Relaxed structures: P63/mmc TiSe(10-10) on Immm Rb2PtS2(011)

6 cells of TiSe(10-10) on 6 of Rb2PtS2(011), with [1-213] along [100]; the film is strained by +0.1% and −3.8% in the plane and +2.4% along its normal. The learned potential PET-MAD placed the film on the substrate, for up to three pairs of terminations. DFT then relaxed up to 6 Å on each side of the interface, with the rest of the substrate held and the rest of the film rigid, and the same atoms of each slab alone.

The interface (24 Pt, 48 Rb, 48 S, 48 Se and 48 Ti atoms), relaxed in r2SCAN+rVV10:
216
Lattice="-7.283 0 0 1.8208 -18.2864 0 0 0 50.4" pbc="T T F"
Rb -5.465 -16.62 7.649
Rb -1.823 -16.62 7.649
Rb -3.644 -10.524 7.649
Rb -0.003 -10.524 7.649
Rb -5.465 -4.429 7.649
Rb -1.823 -4.429 7.649
S -3.646 -13.902 8.154
S -0.005 -13.902 8.154
S -5.467 -7.806 8.154
S -1.826 -7.806 8.154
S -3.646 -1.711 8.154
S -0.005 -1.711 8.154
Pt -5.468 -13.007 9.386
Pt -1.827 -13.007 9.386
Pt -3.648 -6.911 9.386
Pt -0.006 -6.911 9.386
Pt -5.468 -0.816 9.386
Pt -1.827 -0.816 9.386
S -5.468 -18.162 10.594
S -1.827 -18.162 10.594
S -3.647 -12.067 10.594
S -0.006 -12.067 10.594
S -5.468 -5.971 10.594
S -1.827 -5.971 10.594
Rb -3.645 -15.4 11.212
Rb -0.004 -15.4 11.212
Rb -5.466 -9.305 11.212
Rb -1.824 -9.305 11.212
Rb -3.645 -3.21 11.212
Rb -0.004 -3.21 11.212
Rb -5.462 -12.324 13.415
Rb -1.821 -12.324 13.415
Rb -3.641 -6.228 13.415
Rb 0 -6.228 13.415
Rb -5.462 -0.133 13.415
Rb -1.821 -0.133 13.415
S -5.462 -15.657 13.986
S -1.821 -15.657 13.986
S -3.642 -9.562 13.986
S 0 -9.562 13.986
S -5.462 -3.466 13.986
S -1.821 -3.466 13.986
Pt -3.642 -14.748 15.213
Pt 0 -14.748 15.213
Pt -5.462 -8.652 15.213
Pt -1.821 -8.652 15.213
Pt -3.642 -2.557 15.213
Pt 0 -2.557 15.213
S -5.462 -13.838 16.439
S -1.821 -13.838 16.439
S -3.641 -7.743 16.439
S 0 -7.743 16.439
S -5.462 -1.647 16.439
S -1.821 -1.647 16.439
Rb -5.462 -17.172 17.011
Rb -1.821 -17.172 17.011
Rb -3.641 -11.077 17.011
Rb 0 -11.077 17.011
Rb -5.462 -4.981 17.011
Rb -1.821 -4.981 17.011
Rb -3.641 -14.093 19.248
Rb 0 -14.093 19.248
Rb -5.462 -7.997 19.248
Rb -1.821 -7.997 19.248
Rb -3.641 -1.902 19.248
Rb 0 -1.902 19.248
S -3.642 -17.427 19.819
S 0 -17.427 19.819
S -5.462 -11.331 19.819
S -1.821 -11.331 19.819
S -3.642 -5.236 19.819
S 0 -5.236 19.819
Pt -5.462 -16.517 21.046
Pt -1.821 -16.517 21.046
Pt -3.641 -10.422 21.046
Pt 0 -10.422 21.046
Pt -5.462 -4.326 21.046
Pt -1.821 -4.326 21.046
S -3.641 -15.608 22.272
S 0 -15.608 22.272
S -5.462 -9.512 22.272
S -1.821 -9.512 22.272
S -3.642 -3.417 22.272
S 0 -3.417 22.272
Rb -5.462 -12.846 22.844
Rb -1.821 -12.846 22.844
Rb -3.641 -6.75 22.844
Rb 0 -6.75 22.844
Rb -5.462 -0.655 22.844
Rb -1.821 -0.655 22.844
Rb -5.464 -15.894 25.078
Rb -1.823 -15.861 25.058
Rb -3.639 -9.773 25.058
Rb 0.007 -9.774 25.06
Rb -5.468 -3.691 25.088
Rb -1.818 -3.665 25.07
S -3.642 -13.092 25.609
S 0.001 -13.12 25.637
S -1.819 -6.983 25.64
S -3.658 -0.86 25.631
S -5.446 -7.029 25.678
S -0.002 -0.943 25.707
Pt -5.464 -12.195 26.85
Pt -1.818 -12.191 26.846
Pt -3.654 -18.274 26.907
Pt -0.006 -18.278 26.892
Pt -3.631 -6.09 26.895
Pt 0.009 -6.102 26.883
S -1.821 -17.337 28.093
S -3.643 -11.282 28.078
S 0.004 -11.32 28.075
S -5.467 -5.229 28.15
S -1.795 -5.18 28.084
S -5.484 -17.429 28.162
Rb -3.671 -14.623 28.532
Rb -1.787 -8.623 28.533
Rb -3.648 -2.489 28.469
Rb -0.005 -14.658 28.64
Rb -5.455 -8.576 28.674
Rb 0.005 -2.455 28.81
Se -5.707 -13.063 31.39
Se -4.603 -0.968 31.41
Se -4.109 -16.024 31.535
Se 0.093 -9.98 31.509
Se -1.457 -6.962 31.473
Se -2.856 -3.838 31.488
Ti -4.749 -18.205 32.709
Ti -2.031 -17.138 32.654
Ti 1.039 -15.263 32.724
Ti -0.455 -12.293 32.744
Ti -5.067 -10.885 32.679
Ti 0.627 -7.71 32.746
Ti -3.528 -6.019 32.701
Ti -0.814 -4.815 32.738
Ti -4.985 -3.215 32.742
Ti -2.462 -1.513 32.717
Ti -3.663 -13.675 32.773
Ti -2 -9.176 32.763
Se -1.349 -14.627 33.417
Se -0.077 -2.365 33.427
Se 0.259 -17.574 33.476
Se -2.75 -11.475 33.466
Se -4.324 -8.454 33.453
Se -5.819 -5.447 33.492
Se -3.394 -17.609 34.675
Se -4.929 -14.562 34.674
Se 0.863 -11.495 34.656
Se -0.671 -8.462 34.683
Se -2.181 -5.423 34.684
Se -3.704 -2.372 34.662
Ti 1.663 -16.86 35.522
Ti 0.097 -13.805 35.451
Ti -4.181 -12.299 35.484
Ti -5.718 -9.175 35.549
Ti -2.9 -7.753 35.549
Ti 0.045 -6.183 35.541
Ti -4.419 -4.642 35.506
Ti -5.938 -1.637 35.548
Ti -2.977 -0.09 35.485
Ti -2.708 -15.27 35.598
Ti -1.371 -10.739 35.552
Ti -1.466 -3.107 35.559
Se -0.518 -16.083 36.61
Se -2.022 -13.019 36.63
Se -3.562 -10.006 36.623
Se -5.056 -6.926 36.629
Se -6.584 -3.898 36.628
Se -0.82 -0.841 36.625
Se -4.159 -16.082 37.64
Se -5.676 -13.034 37.64
Se 0.09 -9.987 37.64
Se -1.428 -6.939 37.64
Se -2.945 -3.891 37.64
Se -4.462 -0.844 37.64
Ti -1.999 -16.867 38.69
Ti 0.965 -15.298 38.695
Ti -3.517 -13.82 38.69
Ti -0.552 -12.25 38.695
Ti -5.034 -10.772 38.69
Ti -2.069 -9.202 38.695
Ti 0.732 -7.724 38.69
Ti -3.587 -6.154 38.695
Ti -0.785 -4.677 38.69
Ti -5.104 -3.107 38.695
Ti -2.303 -1.629 38.69
Ti -6.621 -0.059 38.695
Se 0.24 -17.606 39.529
Se -1.277 -14.558 39.529
Se -2.794 -11.51 39.529
Se -4.312 -8.463 39.529
Se -5.829 -5.415 39.529
Se -0.063 -2.367 39.529
Se -3.4 -17.602 40.826
Se -4.917 -14.554 40.826
Se 0.849 -11.506 40.826
Se -0.668 -8.458 40.826
Se -2.186 -5.411 40.826
Se -3.703 -2.363 40.826
Ti -1.019 -18.273 41.501
Ti 1.501 -16.931 41.493
Ti -2.536 -15.225 41.501
Ti -0.016 -13.883 41.493
Ti -4.054 -12.177 41.501
Ti -1.533 -10.835 41.493
Ti -5.571 -9.13 41.501
Ti -3.051 -7.787 41.493
Ti 0.195 -6.082 41.501
Ti -4.568 -4.74 41.493
Ti -1.322 -3.034 41.501
Ti -6.085 -1.692 41.493
Se -0.514 -16.076 42.83
Se -2.032 -13.028 42.83
Se -3.549 -9.98 42.83
Se -5.066 -6.933 42.83
Se -6.583 -3.885 42.83
Se -0.818 -0.837 42.83

The strained slab of P63/mmc TiSe(10-10) alone (48 Se and 48 Ti atoms), relaxed in r2SCAN+rVV10:
96
Lattice="-7.283 0 0 1.8208 -18.2864 0 0 0 25.6" pbc="T T F"
Se -4.16 -16.113 7.119
Se -5.674 -13.061 7.117
Se 0.09 -10.015 7.116
Se -1.429 -6.969 7.117
Se -2.943 -3.918 7.117
Se -4.462 -0.872 7.116
Ti -2.082 -16.932 8.388
Ti 1.048 -15.284 8.389
Ti -3.6 -13.887 8.39
Ti -0.467 -12.243 8.39
Ti -5.118 -10.832 8.39
Ti -1.985 -9.197 8.392
Ti 0.649 -7.789 8.388
Ti -3.504 -6.144 8.39
Ti -0.869 -4.744 8.39
Ti -5.02 -3.098 8.39
Ti -2.387 -1.689 8.39
Ti -6.536 -0.056 8.393
Se 0.243 -17.633 9.099
Se -1.276 -14.587 9.1
Se -2.794 -11.541 9.099
Se -4.309 -8.49 9.099
Se -5.828 -5.443 9.099
Se -0.063 -2.398 9.099
Se -3.397 -17.634 10.33
Se -4.917 -14.588 10.331
Se 0.85 -11.54 10.329
Se -0.666 -8.491 10.33
Se -2.185 -5.445 10.331
Se -3.702 -2.396 10.33
Ti 1.651 -16.89 11.181
Ti -2.682 -15.334 11.182
Ti 0.132 -13.839 11.178
Ti -4.2 -12.288 11.183
Ti -1.385 -10.791 11.178
Ti -5.716 -9.241 11.181
Ti -2.901 -7.746 11.181
Ti 0.049 -6.189 11.182
Ti -4.42 -4.697 11.178
Ti -1.468 -3.146 11.184
Ti -5.937 -1.647 11.177
Ti -2.984 -0.096 11.18
Se -0.515 -16.111 12.272
Se -2.032 -13.062 12.272
Se -3.55 -10.016 12.272
Se -5.067 -6.968 12.272
Se -6.583 -3.919 12.272
Se -0.819 -0.873 12.273
Se -4.158 -16.111 13.291
Se -5.676 -13.063 13.291
Se 0.09 -10.015 13.291
Se -1.427 -6.968 13.291
Se -2.944 -3.92 13.291
Se -4.462 -0.872 13.291
Ti -1.999 -16.896 14.341
Ti 0.966 -15.326 14.346
Ti -3.516 -13.849 14.341
Ti -0.552 -12.279 14.346
Ti -5.034 -10.801 14.341
Ti -2.069 -9.231 14.346
Ti 0.732 -7.753 14.341
Ti -3.586 -6.183 14.346
Ti -0.785 -4.705 14.341
Ti -5.103 -3.135 14.346
Ti -2.302 -1.658 14.341
Ti -6.621 -0.088 14.346
Se 0.241 -17.635 15.18
Se -1.277 -14.587 15.18
Se -2.794 -11.539 15.18
Se -4.311 -8.492 15.18
Se -5.829 -5.444 15.18
Se -0.063 -2.396 15.18
Se -3.399 -17.63 16.477
Se -4.916 -14.583 16.477
Se 0.849 -11.535 16.477
Se -0.668 -8.487 16.477
Se -2.185 -5.439 16.477
Se -3.703 -2.392 16.477
Ti 1.502 -16.959 17.144
Ti -0.015 -13.912 17.144
Ti -1.533 -10.864 17.144
Ti -3.05 -7.816 17.144
Ti -4.567 -4.769 17.144
Ti -6.085 -1.721 17.144
Ti -2.536 -15.254 17.152
Ti -4.053 -12.206 17.152
Ti -5.57 -9.159 17.152
Ti 0.195 -6.111 17.152
Ti -1.322 -3.063 17.152
Ti -2.839 -0.015 17.152
Se -0.514 -16.105 18.481
Se -2.031 -13.057 18.481
Se -3.549 -10.009 18.481
Se -5.066 -6.962 18.481
Se -6.583 -3.914 18.481
Se -0.817 -0.866 18.481
